Relaxed structures: Cmc21 BaMgF4(010) on P63/mmc MoSe2(0001)

4 cells of BaMgF4(010) on 10 of MoSe2(0001), with [001] along [1-100]; the film is strained by +0.7% and −0.5% in the plane and +0.0% along its normal. The learned potential PET-MAD placed the film on the substrate, for up to three pairs of terminations. DFT then relaxed up to 6 Å on each side of the interface, with the rest of the substrate held and the rest of the film rigid, and the same atoms of each slab alone.

The interface (24 Ba, 96 F, 24 Mg, 40 Mo and 80 Se atoms), relaxed in r2SCAN+rVV10:
264
Lattice="0 5.733 0 -16.5498 0 0 0 0 60.48" pbc="T T F"
Se -14.89 0.955 7.451
Se -11.58 0.955 7.451
Se -8.27 0.955 7.451
Se -4.96 0.955 7.451
Se -1.65 0.955 7.451
Se -16.545 3.822 7.451
Se -13.235 3.822 7.451
Se -9.925 3.822 7.451
Se -6.615 3.822 7.451
Se -3.305 3.822 7.451
Mo -16.547 1.91 9.105
Mo -13.237 1.91 9.105
Mo -9.927 1.91 9.105
Mo -6.617 1.91 9.105
Mo -3.307 1.91 9.105
Mo -14.892 4.777 9.105
Mo -11.582 4.777 9.105
Mo -8.272 4.777 9.105
Mo -4.962 4.777 9.105
Mo -1.652 4.777 9.105
Se -14.892 0.954 10.754
Se -11.582 0.954 10.754
Se -8.273 0.954 10.754
Se -4.963 0.954 10.754
Se -1.653 0.954 10.754
Se -16.547 3.821 10.754
Se -13.237 3.821 10.754
Se -9.928 3.821 10.754
Se -6.617 3.821 10.754
Se -3.308 3.821 10.754
Se -13.24 1.911 14.039
Se -9.93 1.911 14.039
Se -6.62 1.911 14.039
Se -3.31 1.911 14.039
Se 0 1.911 14.039
Se -14.895 4.777 14.039
Se -11.585 4.777 14.039
Se -8.275 4.777 14.039
Se -4.965 4.777 14.039
Se -1.655 4.777 14.039
Mo -14.895 0.956 15.698
Mo -11.585 0.956 15.698
Mo -8.275 0.956 15.698
Mo -4.965 0.956 15.698
Mo -1.655 0.956 15.698
Mo -13.24 3.822 15.698
Mo -9.93 3.822 15.698
Mo -6.62 3.822 15.698
Mo -3.31 3.822 15.698
Mo 0 3.822 15.698
Se -13.24 1.911 17.357
Se -9.93 1.911 17.357
Se -6.62 1.911 17.357
Se -3.31 1.911 17.357
Se 0 1.911 17.357
Se -14.895 4.777 17.357
Se -11.585 4.777 17.357
Se -8.275 4.777 17.357
Se -4.965 4.777 17.357
Se -1.655 4.777 17.357
Se -14.895 0.956 20.602
Se -11.585 0.956 20.602
Se -8.275 0.956 20.602
Se -4.965 0.956 20.602
Se -1.655 0.956 20.602
Se -13.24 3.822 20.602
Se -9.93 3.822 20.602
Se -6.62 3.822 20.602
Se -3.31 3.822 20.602
Se 0 3.822 20.602
Mo -13.24 1.911 22.261
Mo -9.93 1.911 22.261
Mo -6.62 1.911 22.261
Mo -3.31 1.911 22.261
Mo 0 1.911 22.261
Mo -14.895 4.777 22.261
Mo -11.585 4.777 22.261
Mo -8.275 4.777 22.261
Mo -4.965 4.777 22.261
Mo -1.655 4.777 22.261
Se -14.895 0.956 23.92
Se -11.585 0.956 23.92
Se -8.275 0.956 23.92
Se -4.965 0.956 23.92
Se -1.655 0.956 23.92
Se -13.24 3.822 23.92
Se -9.93 3.822 23.92
Se -6.62 3.822 23.92
Se -3.31 3.822 23.92
Se 0 3.822 23.92
Se -13.25 1.898 27.169
Se -9.942 1.898 27.169
Se -6.634 1.888 27.169
Se -3.321 1.882 27.166
Se -0.007 1.888 27.169
Se -14.904 4.763 27.164
Se -11.596 4.765 27.167
Se -8.287 4.763 27.164
Se -4.978 4.759 27.156
Se -1.664 4.759 27.156
Mo -14.902 0.934 28.826
Mo -11.596 0.939 28.823
Mo -8.29 0.934 28.826
Mo -4.978 0.926 28.824
Mo -1.664 0.926 28.824
Mo -13.251 3.814 28.825
Mo -9.94 3.814 28.825
Mo -6.63 3.807 28.816
Mo -3.321 3.803 28.808
Mo -0.012 3.807 28.816
Se -13.247 1.905 30.471
Se -9.944 1.905 30.471
Se -6.633 1.895 30.471
Se -3.321 1.889 30.469
Se -0.009 1.895 30.471
Se -4.97 4.748 30.471
Se -1.672 4.748 30.471
Se -14.914 4.755 30.486
Se -11.596 4.762 30.492
Se -8.278 4.755 30.486
F -13.674 0.342 33.169
F -9.503 0.342 33.169
F -5.375 0.385 33.196
F -1.254 0.384 33.196
F -13.66 3.223 33.545
F -9.518 3.224 33.545
F -5.382 3.239 33.526
F -1.246 3.239 33.526
Ba -15.731 1.784 34.027
Ba -11.589 1.76 33.955
Ba -7.447 1.785 34.028
Ba -3.314 1.801 34.062
Mg -13.657 4.803 34.616
Mg -9.52 4.803 34.616
Mg -5.382 4.809 34.612
Mg -1.246 4.809 34.612
F -15.729 4.822 34.791
F -11.589 4.825 34.772
F -7.449 4.822 34.791
F -3.314 4.82 34.79
F -13.647 0.775 35.686
F -9.531 0.775 35.686
F -5.385 0.758 35.71
F -1.243 0.759 35.71
F -13.659 3.69 36.246
F -9.518 3.69 36.246
F -5.379 3.669 36.23
F -1.249 3.67 36.23
F -15.723 1.982 37.069
F -11.589 1.987 37.078
F -7.455 1.982 37.069
F -3.314 1.981 37.075
Mg -13.65 1.962 37.212
Mg -9.528 1.962 37.212
Mg -5.386 1.96 37.22
Mg -1.241 1.96 37.219
Ba -15.724 4.662 38.009
Ba -11.589 4.662 38.01
Ba -7.453 4.662 38.009
Ba -3.314 4.663 38.008
F -13.657 0.456 38.4
F -9.52 0.456 38.4
F -5.382 0.456 38.4
F -1.245 0.456 38.4
F -13.657 3.136 38.765
F -9.52 3.136 38.765
F -5.382 3.136 38.765
F -1.245 3.136 38.765
F -15.726 0.27 40.289
F -11.589 0.27 40.289
F -7.451 0.27 40.289
F -3.314 0.27 40.289
F -15.726 3.322 40.654
F -11.589 3.322 40.654
F -7.451 3.322 40.654
F -3.314 3.322 40.654
Ba -13.657 1.785 41.015
Ba -9.52 1.785 41.015
Ba -5.382 1.785 41.015
Ba -1.245 1.785 41.015
Mg -15.726 4.831 41.84
Mg -11.589 4.831 41.84
Mg -7.451 4.831 41.84
Mg -3.314 4.831 41.84
F -13.657 4.856 41.96
F -9.52 4.856 41.96
F -5.382 4.856 41.96
F -1.245 4.856 41.96
F -15.726 0.841 42.771
F -11.589 0.841 42.771
F -7.451 0.841 42.771
F -3.314 0.841 42.771
F -15.726 3.708 43.408
F -11.589 3.708 43.408
F -7.451 3.708 43.408
F -3.314 3.708 43.408
F -13.657 1.989 44.219
F -9.52 1.989 44.219
F -5.382 1.989 44.219
F -1.245 1.989 44.219
Mg -15.726 1.965 44.339
Mg -11.589 1.965 44.339
Mg -7.451 1.965 44.339
Mg -3.314 1.965 44.339
Ba -13.657 4.652 45.164
Ba -9.52 4.652 45.164
Ba -5.382 4.652 45.164
Ba -1.245 4.652 45.164
F -15.726 0.456 45.525
F -11.589 0.456 45.525
F -7.451 0.456 45.525
F -3.314 0.456 45.525
F -15.726 3.136 45.891
F -11.589 3.136 45.891
F -7.451 3.136 45.891
F -3.314 3.136 45.891
F -13.657 0.27 47.415
F -9.52 0.27 47.415
F -5.382 0.27 47.415
F -1.245 0.27 47.415
F -13.657 3.322 47.78
F -9.52 3.322 47.78
F -5.382 3.322 47.78
F -1.245 3.322 47.78
Ba -15.726 1.785 48.141
Ba -11.589 1.785 48.141
Ba -7.451 1.785 48.141
Ba -3.314 1.785 48.141
Mg -13.656 4.827 48.967
Mg -9.519 4.827 48.967
Mg -5.381 4.827 48.967
Mg -1.244 4.827 48.967
F -15.725 4.847 49.108
F -11.588 4.847 49.108
F -7.45 4.847 49.108
F -3.313 4.847 49.108
F -13.658 0.816 49.94
F -9.52 0.816 49.94
F -5.383 0.816 49.94
F -1.245 0.816 49.94
F -13.658 3.639 50.493
F -9.52 3.639 50.493
F -5.383 3.639 50.493
F -1.246 3.639 50.493
F -15.727 1.956 51.406
F -11.589 1.956 51.406
F -7.452 1.956 51.406
F -3.314 1.956 51.406
Mg -13.657 1.928 51.573
Mg -9.519 1.928 51.573
Mg -5.382 1.928 51.573
Mg -1.244 1.928 51.573
Ba -15.729 4.63 52.151
Ba -11.591 4.63 52.151
Ba -7.454 4.63 52.151
Ba -3.316 4.63 52.151
F -13.658 0.341 52.637
F -9.52 0.341 52.637
F -5.383 0.341 52.637
F -1.245 0.341 52.637
F -13.658 3.216 53.014
F -9.52 3.216 53.014
F -5.383 3.216 53.014
F -1.245 3.216 53.014

The strained slab of Cmc21 BaMgF4(010) alone (24 Ba, 96 F and 24 Mg atoms), relaxed in r2SCAN+rVV10:
144
Lattice="0 5.733 0 -16.5498 0 0 0 0 33.6" pbc="T T F"
F -13.658 0.344 6.88
F -9.519 0.343 6.88
F -5.383 0.342 6.879
F -1.244 0.343 6.878
F -13.658 3.198 7.245
F -9.519 3.197 7.245
F -5.382 3.197 7.244
F -1.244 3.197 7.244
Ba -15.727 1.76 7.746
Ba -11.59 1.759 7.738
Ba -7.452 1.758 7.746
Ba -3.315 1.757 7.736
Mg -13.656 4.782 8.311
Mg -9.519 4.782 8.311
Mg -5.38 4.782 8.312
Mg -1.244 4.782 8.311
F -15.726 4.798 8.486
F -11.588 4.798 8.482
F -7.45 4.799 8.486
F -3.313 4.8 8.481
F -13.655 0.75 9.4
F -9.521 0.749 9.401
F -5.38 0.75 9.4
F -1.244 0.75 9.4
F -13.656 3.658 9.938
F -9.521 3.658 9.938
F -5.38 3.658 9.938
F -1.245 3.659 9.939
F -15.723 1.964 10.774
F -11.586 1.964 10.778
F -7.449 1.964 10.775
F -3.312 1.964 10.777
Mg -13.654 1.945 10.924
Mg -9.518 1.945 10.924
Mg -5.378 1.944 10.923
Mg -1.243 1.944 10.923
Ba -15.725 4.646 11.722
Ba -11.588 4.645 11.723
Ba -7.45 4.646 11.721
Ba -3.313 4.645 11.723
F -13.655 0.439 12.107
F -9.518 0.439 12.107
F -5.381 0.439 12.107
F -1.243 0.439 12.107
F -13.656 3.119 12.473
F -9.518 3.119 12.473
F -5.381 3.119 12.473
F -1.243 3.119 12.473
F -15.724 0.253 13.997
F -11.587 0.253 13.997
F -7.449 0.253 13.997
F -3.312 0.253 13.997
F -15.724 3.305 14.362
F -11.587 3.305 14.362
F -7.449 3.305 14.362
F -3.312 3.305 14.362
Ba -13.655 1.768 14.723
Ba -9.518 1.768 14.723
Ba -5.381 1.768 14.723
Ba -1.243 1.768 14.723
Mg -15.724 4.814 15.548
Mg -11.587 4.814 15.548
Mg -7.449 4.814 15.548
Mg -3.312 4.814 15.548
F -13.655 4.839 15.668
F -9.518 4.839 15.668
F -5.381 4.839 15.668
F -1.243 4.839 15.668
F -15.724 0.824 16.479
F -11.587 0.824 16.479
F -7.449 0.824 16.479
F -3.312 0.824 16.479
F -15.724 3.691 17.116
F -11.587 3.691 17.116
F -7.449 3.691 17.116
F -3.312 3.691 17.116
F -13.655 1.972 17.927
F -9.518 1.972 17.927
F -5.381 1.972 17.927
F -1.243 1.972 17.927
Mg -15.724 1.948 18.047
Mg -11.587 1.948 18.047
Mg -7.449 1.948 18.047
Mg -3.312 1.948 18.047
Ba -13.655 4.635 18.872
Ba -9.518 4.635 18.872
Ba -5.381 4.635 18.872
Ba -1.243 4.635 18.872
F -15.724 0.439 19.233
F -11.587 0.439 19.233
F -7.449 0.439 19.233
F -3.312 0.439 19.233
F -15.724 3.119 19.598
F -11.587 3.119 19.598
F -7.449 3.119 19.598
F -3.312 3.119 19.598
F -13.656 0.253 21.122
F -9.518 0.253 21.122
F -5.381 0.253 21.122
F -1.243 0.253 21.122
F -13.655 3.305 21.488
F -9.518 3.305 21.488
F -5.381 3.305 21.488
F -1.243 3.305 21.488
Ba -15.724 1.768 21.849
Ba -11.587 1.768 21.849
Ba -7.449 1.768 21.849
Ba -3.312 1.768 21.849
Mg -13.654 4.81 22.675
Mg -9.517 4.81 22.675
Mg -5.379 4.81 22.675
Mg -1.242 4.81 22.675
F -15.723 4.83 22.815
F -11.586 4.83 22.815
F -7.448 4.83 22.815
F -3.311 4.83 22.815
F -13.656 0.799 23.648
F -9.518 0.799 23.648
F -5.381 0.799 23.648
F -1.243 0.799 23.648
F -13.656 3.622 24.201
F -9.519 3.622 24.201
F -5.381 3.622 24.201
F -1.244 3.622 24.201
F -15.725 1.939 25.114
F -11.587 1.939 25.114
F -7.45 1.939 25.114
F -3.312 1.939 25.114
Mg -13.655 1.911 25.281
Mg -9.518 1.911 25.281
Mg -5.38 1.911 25.281
Mg -1.243 1.911 25.281
Ba -15.727 4.613 25.859
Ba -11.589 4.613 25.859
Ba -7.452 4.613 25.859
Ba -3.314 4.613 25.859
F -13.656 0.324 26.345
F -9.518 0.324 26.345
F -5.381 0.324 26.345
F -1.243 0.324 26.345
F -13.656 3.199 26.721
F -9.518 3.199 26.721
F -5.381 3.199 26.721
F -1.243 3.199 26.721
